Relaxed point defects in Mg5Te4Se (I-4)

Each is one defect in a periodic cell, named by the atoms that it adds and removes. Nearby atoms may have rearranged, and its site needn't be the most stable one. Unless it was free, the lattice is the bulk crystal's, which may come from another functional.

Mg in place of one Se atom (Mg26Se4Te20, charge -1, atomic moments summing to 0.3 μB), relaxed in r2SCAN+rVV10:
50
Lattice="0 10.0163 0 -10.0163 0 0 -5.0081 5.0081 15.8259" pbc="T T T"
Te -2.17 5.832 0.015
Mg -9.458 1.505 0.942
Mg -1.116 8.186 1.187
Mg -3.262 3.925 1.703
Mg -6.982 5.939 1.671
Mg -5.058 9.853 1.823
Te -1.026 2.871 3.018
Te -7.238 1.015 3.095
Te -9.134 7.046 3.066
Se -5.104 4.964 3.193
Te -2.933 8.928 3.242
Mg -6.06 3.019 4.621
Mg -10.061 4.952 4.626
Mg -4.096 6.84 4.659
Mg -8.194 9.029 4.782
Mg -1.896 10.981 4.833
Te -4.016 2.057 6.294
Te -8.04 3.988 6.319
Te -2.035 5.991 6.322
Te -6.059 7.98 6.28
Se -10.043 10.008 6.349
Mg -11.005 8.111 7.829
Mg -9.088 11.908 7.832
Mg -5.026 10.023 7.877
Mg -3.13 4.076 8.022
Mg -6.915 5.943 7.977
Te -11.029 3.029 9.497
Se -5.027 5.03 9.506
Te -8.969 7.093 9.451
Te -3.016 9.046 9.529
Te -7.019 11.065 9.511
Mg -4.139 6.952 11.044
Mg -9.914 5.056 11.089
Mg -5.943 13.148 11.051
Mg -8.014 9.055 11.191
Mg -12 11.077 11.194
Se -9.954 10.186 12.512
Te -11.969 6.137 12.556
Te -7.93 4.064 12.753
Te -6.104 7.841 12.802
Te -14.023 12.163 12.793
Mg -10.963 8.372 13.922
Mg -5.058 9.992 14.227
Mg -9.056 11.969 14.16
Mg -6.806 5.725 14.855
Mg -13.986 13.929 15.132
Mg -12 5.896 15.411
Te -9.3 6.942 15.811
Te -12.986 8.966 15.783
Te -11.063 12.973 15.817

Mg in place of one Se atom (Mg26Se4Te20, charge -3, atomic moments summing to 0.3 μB), relaxed in r2SCAN+rVV10:
50
Lattice="0 10.0163 0 -10.0163 0 0 -5.0081 5.0081 15.8259" pbc="T T T"
Te -4.19 2.175 0.044
Te -1.929 6.102 0.04
Te -5.75 7.92 -0.002
Te -8.027 4.013 0.129
Mg -0.601 8.927 0.861
Mg -3.072 4.162 1.627
Mg -4.973 10.053 1.624
Mg -9.282 1.664 1.71
Mg -6.88 6.023 1.681
Te -9.032 7.186 3.049
Te -2.859 9.03 3.124
Se -4.97 5.073 3.205
Te -6.971 1.071 3.308
Te -1.08 3.149 3.334
Mg -4.019 7.032 4.594
Mg -5.883 3.173 4.675
Mg -9.945 5.214 4.721
Mg -8.097 9.061 4.813
Mg -1.925 10.987 4.807
Te -7.959 4.048 6.344
Se -10.012 10.04 6.312
Te -3.988 2.041 6.393
Te -2.043 6.066 6.351
Te -6.012 7.96 6.35
Mg -10.945 8.142 7.788
Mg -9.045 11.938 7.766
Mg -5.01 9.992 7.934
Mg -3.104 4.095 8.01
Mg -6.888 5.953 8.055
Te -11.05 12.945 9.424
Se -5 4.981 9.526
Te -9.003 7.061 9.466
Te -12.996 8.907 9.486
Te -7.07 10.996 9.484
Mg -10.128 5.03 11.02
Mg -5.923 13.066 11.024
Mg -4.093 6.867 11.093
Mg -11.87 10.872 11.117
Mg -8.051 9.013 11.238
Te -3.983 11.787 12.54
Te -8.118 13.891 12.462
Se -10.03 9.921 12.634
Te -12.114 5.879 12.724
Te -6.126 7.744 12.773
Mg -8.932 11.78 14.108
Mg -11.139 8.092 14.161
Mg -5.075 9.861 14.291
Mg -7.304 5.369 14.781
Mg -13.338 13.427 14.788
Mg -14.554 5.903 14.912

Mg in place of one Te atom (Mg26Se5Te19, charge +4), loosely relaxed in r2SCAN+rVV10:
50
Lattice="0 10.0163 0 -10.0163 0 0 -5.0081 5.0081 15.8259" pbc="T T T"
Mg -1.038 8.073 1.39
Mg -4.966 9.878 1.378
Mg -5.94 3.113 1.603
Mg -2.876 4.137 1.633
Mg -9.442 1.405 1.795
Mg -6.678 6.669 2.281
Te -7 1.076 3.04
Se -5.004 4.911 3.117
Te -3.012 9.021 3.08
Te -11.024 3.011 3.224
Te -9.157 7.132 3.181
Mg -10.041 5.064 4.839
Mg -3.952 7.032 4.764
Mg -5.987 3.124 4.916
Mg -1.984 10.948 4.863
Mg -8.273 9.012 5.025
Te -6.069 7.981 6.233
Te -3.991 2.031 6.334
Se -10.11 10.07 6.333
Te -8.041 4.059 6.37
Te -2.058 6.018 6.378
Mg -11.013 8.147 7.837
Mg -9.16 11.972 7.801
Mg -5.048 10.015 7.881
Mg -3.19 4.081 8.036
Mg -6.99 6.015 8.046
Te -11.113 2.989 9.438
Te -7.062 11.12 9.385
Se -5.087 5.051 9.451
Te -9.092 7.064 9.52
Te -3.043 8.998 9.462
Mg -4.116 6.916 10.877
Mg -6.032 13.192 10.893
Mg -10.149 4.978 11.018
Mg -8.096 9.176 10.966
Mg -11.983 10.963 11.044
Se -9.984 10.137 12.476
Te -3.994 12.14 12.54
Te -8.08 4.022 12.625
Te -6.109 7.942 12.568
Te -12.199 6.009 12.684
Mg -10.395 7.862 13.365
Mg -5.378 10.221 13.767
Mg -9.096 11.925 14.045
Mg -6.855 5.88 14.18
Mg -13.173 14.035 14.329
Te -7.063 11.037 15.726
Te -9.06 7.141 15.757
Te -11.106 12.844 15.75
Se -5.096 14.957 15.755

Mg in place of one Te atom (Mg26Se5Te19, charge -2), relaxed in r2SCAN+rVV10:
50
Lattice="0 10.0163 0 -10.0163 0 0 -5.0081 5.0081 15.8259" pbc="T T T"
Te -5.964 7.994 0.015
Mg -7.155 3.497 0.685
Mg -9.599 2.109 1.072
Mg -1.018 7.959 1.441
Mg -5.065 10.103 1.552
Mg -3.211 4.129 1.664
Mg -6.749 5.962 1.825
Te -7.203 1.152 3.012
Te -2.984 9.063 3.139
Te -1.159 2.997 3.237
Te -8.982 7.143 3.173
Se -4.81 5.164 3.419
Mg -5.982 3.159 4.52
Mg -9.993 5.049 4.669
Mg -3.93 7.067 4.813
Mg -8.087 9.186 4.799
Mg -1.914 10.964 4.879
Te -4.059 2.032 6.295
Te -7.968 4.019 6.298
Te -11.937 6.067 6.427
Te -6.031 8.039 6.37
Se -9.998 10.04 6.358
Mg -9.033 11.948 7.805
Mg -10.881 8.153 7.907
Mg -3.119 4.057 7.96
Mg -6.886 5.94 8.013
Mg -4.957 10.035 7.974
Te -11.055 12.952 9.425
Se -5 4.953 9.487
Te -8.942 7.025 9.546
Te -6.996 11.094 9.5
Te -12.949 8.99 9.574
Mg -4.048 6.826 11.016
Mg -10.01 4.924 11.064
Mg -5.841 13.091 11.122
Mg -7.956 9.082 11.17
Mg -11.925 11.02 11.266
Se -9.849 10.128 12.501
Te -12.04 5.873 12.635
Te -5.991 7.888 12.673
Te -7.997 13.945 12.67
Te -14.037 11.85 12.827
Mg -11.445 8.493 13.723
Mg -7.093 5.957 14.349
Mg -8.956 11.822 14.25
Mg -13.179 13.993 14.371
Mg -14.276 9.228 14.571
Te -9.289 7.2 15.735
Te -6.836 10.806 15.761
Se -5.208 14.865 15.759

Mg in place of one Te atom (Mg26Se5Te19, charge -4), loosely relaxed in r2SCAN+rVV10:
50
Lattice="0 10.0163 0 -10.0163 0 0 -5.0081 5.0081 15.8259" pbc="T T T"
Te -6.006 8.038 0.042
Mg -6.875 3.243 0.837
Mg -9.487 2.241 0.97
Mg -7.327 5.91 1.441
Mg -1.068 8.019 1.442
Mg -5.09 10.187 1.494
Mg -3.37 4.129 1.572
Te -7.179 1.12 3.132
Te -1.237 3.001 3.161
Se -5.088 5.164 3.244
Te -3.066 9.069 3.151
Te -9.105 7.242 3.283
Mg -6.001 3.177 4.553
Mg -10.043 5.016 4.6
Mg -4.031 6.954 4.69
Mg -1.959 10.978 4.838
Mg -8.08 9.209 4.928
Te -4.064 2.074 6.318
Te -8.038 4.008 6.306
Te -11.996 6.031 6.372
Te -6.008 7.992 6.392
Se -10.081 10.056 6.386
Mg -9.06 11.929 7.827
Mg -10.937 8.117 7.861
Mg -4.981 10.041 7.947
Mg -3.108 4.068 8
Mg -6.886 5.914 7.994
Se -5.011 4.967 9.483
Te -8.951 7.028 9.5
Te -12.961 8.999 9.537
Te -7.014 11.067 9.505
Te -11.063 12.922 9.476
Mg -4.062 6.854 11.016
Mg -9.958 4.921 11.056
Mg -5.81 13.081 11.111
Mg -7.911 9.017 11.221
Mg -11.929 10.938 11.33
Se -9.842 10.054 12.524
Te -11.989 5.926 12.554
Te -5.858 8.008 12.706
Te -7.963 13.923 12.656
Te -14.013 11.902 12.819
Mg -11.319 8.383 13.965
Mg -6.776 5.898 14.262
Mg -9.066 11.835 14.263
Mg -13.087 14.05 14.319
Mg -13.916 9.56 15.003
Te -8.911 7.011 15.628
Te -6.987 10.907 15.794
Se -5.025 14.854 15.808

Mg in place of one Te atom (Mg26Se5Te19, charge -3, atomic moments summing to 0.2 μB), loosely relaxed in r2SCAN+rVV10:
50
Lattice="0 10.0163 0 -10.0163 0 0 -5.0081 5.0081 15.8259" pbc="T T T"
Te -5.994 7.99 0.032
Mg -7.12 3.282 0.726
Mg -9.694 2.21 0.971
Mg -1.043 7.994 1.454
Mg -5.077 10.138 1.513
Mg -3.231 4.13 1.649
Mg -6.999 5.868 1.653
Te -7.193 1.155 3.042
Te -9.026 7.185 3.215
Te -3.025 9.072 3.151
Te -1.188 3.006 3.256
Se -4.935 5.169 3.315
Mg -5.984 3.165 4.521
Mg -9.993 5.047 4.658
Mg -3.971 7.007 4.748
Mg -8.061 9.21 4.836
Mg -1.939 10.961 4.884
Te -4.067 2.054 6.314
Te -7.982 4.013 6.307
Te -11.964 6.052 6.405
Te -6.01 8.02 6.377
Se -10.019 10.04 6.364
Mg -9.044 11.938 7.813
Mg -10.901 8.139 7.882
Mg -3.106 4.06 7.988
Mg -6.876 5.937 8.005
Mg -4.975 10.043 7.97
Se -5 4.964 9.486
Te -8.943 7.027 9.52
Te -12.949 8.999 9.546
Te -7.007 11.092 9.511
Te -11.057 12.921 9.453
Mg -4.042 6.846 11.007
Mg -9.974 4.914 11.05
Mg -5.836 13.105 11.13
Mg -7.949 9.058 11.194
Mg -11.931 10.965 11.314
Se -9.851 10.087 12.537
Te -12.009 5.884 12.58
Te -5.919 7.966 12.663
Te -7.976 13.965 12.685
Te -14.033 11.884 12.821
Mg -11.408 8.419 13.848
Mg -6.909 5.97 14.328
Mg -9.001 11.844 14.257
Mg -13.126 14.025 14.346
Mg -14.173 9.371 14.724
Te -9.071 7.125 15.707
Te -6.905 10.871 15.783
Se -5.109 14.844 15.783

One interstitial Mg atom (Mg51Se10Te40, charge +2), relaxed in r2SCAN+rVV10:
101
Lattice="10.0163 10.0163 6.3304 -10.0163 0 12.6607 15.0245 -5.0081 3.1652" pbc="T T T"
Mg 5.002 -0.016 1.588
Te 11.026 -2.941 3.154
Te 7.042 -1.015 3.183
Te 2.97 1.006 3.18
Mg 4.055 3.121 4.611
Mg 15.965 -3.122 4.679
Mg 1.877 -0.949 4.823
Mg 8.121 0.945 4.83
Mg 10.019 5.02 4.753
Mg 11.913 -0.953 4.886
Mg -1.915 0.948 4.857
Te 3.96 -2.092 6.291
Te 14.009 -2.045 6.34
Se -0.01 -0.021 6.33
Se 10 0.01 6.34
Te 16.031 2.036 6.331
Te 6.038 2.092 6.295
Te 2.061 3.99 6.344
Te 12.049 4.006 6.345
Te 7.972 6.047 6.321
Mg 9.159 -1.956 7.742
Mg 5.002 -0.002 7.691
Mg 0.859 1.938 7.727
Mg 10.985 1.904 7.802
Mg 20.977 1.929 7.805
Mg 9.071 8.124 7.804
Mg -5.001 -0.023 7.914
Mg 15.028 -0.004 7.919
Mg 6.92 4.106 7.999
Mg 16.921 4.063 8.013
Mg 3.1 5.988 7.993
Mg 13.123 5.952 8.023
Te 11.016 -2.962 9.515
Te -2.964 -1.029 9.495
Te 7.019 -1.027 9.504
Te 2.989 1.017 9.509
Te 12.984 1.001 9.5
Te -0.984 2.937 9.517
Te 9.005 2.981 9.462
Te 19.025 2.993 9.48
Se 15.021 4.997 9.489
Se 5.017 5.052 9.469
Te 11.019 7.051 9.474
Te 7.055 9.032 9.489
Mg 15.969 6.891 10.947
Mg 5.998 -3.282 10.98
Mg 14.082 3.098 10.959
Mg 4.014 3.279 10.974
Mg 5.951 6.956 10.958
Mg 5.006 -0.003 11.077
Mg -0.01 5.022 11.077
Mg 10.028 5.019 11.065
Mg 20.03 5.02 11.078
Mg 1.726 -1.005 11.176
Mg 11.967 -0.954 11.187
Mg -1.94 0.929 11.189
Mg 8.288 0.983 11.178
Te 6.027 2.011 12.647
Te 16.03 2.031 12.643
Te 12.052 3.982 12.645
Te 7.952 5.996 12.635
Te 7.994 -4.01 12.691
Te 3.985 -2.016 12.651
Se -0.039 0.005 12.686
Se 10.061 -0.027 12.681
Te -3.999 2.036 12.678
Te 2.022 4.006 12.693
Te 17.971 6.023 12.674
Te 3.996 7.97 12.654
Mg -0.981 -1.921 14.147
Mg 10.986 1.904 14.143
Mg 9.042 8.092 14.12
Mg 9.099 -1.919 14.156
Mg 0.911 1.911 14.153
Mg 16.935 4.03 14.332
Mg 13.111 5.912 14.33
Mg -3.114 4.065 14.361
Mg 6.947 4.15 14.419
Mg 3.101 5.975 14.363
Mg 5.003 0.002 14.466
Se 5.021 -4.995 15.823
Te 12.977 0.999 15.837
Te 8.994 2.938 15.8
Te -1.017 2.981 15.829
Se 4.992 4.998 15.828
Se 15.012 4.965 15.799
Te 11.011 7.015 15.787
Te 1.014 7.062 15.827
Te 7.09 -1.042 15.867
Te 2.917 1.04 15.87
Mg 4.06 3.121 17.343
Mg 14.082 3.072 17.305
Mg 5.946 6.905 17.306
Mg 9.987 4.989 17.403
Mg 8.112 0.954 17.543
Mg 1.914 9.048 17.537
Se 10.021 0.023 18.996
Te 12.065 4.021 18.969
Te 7.968 6.013 18.986
Te 4.005 7.963 18.991
Mg 13.072 5.865 20.754
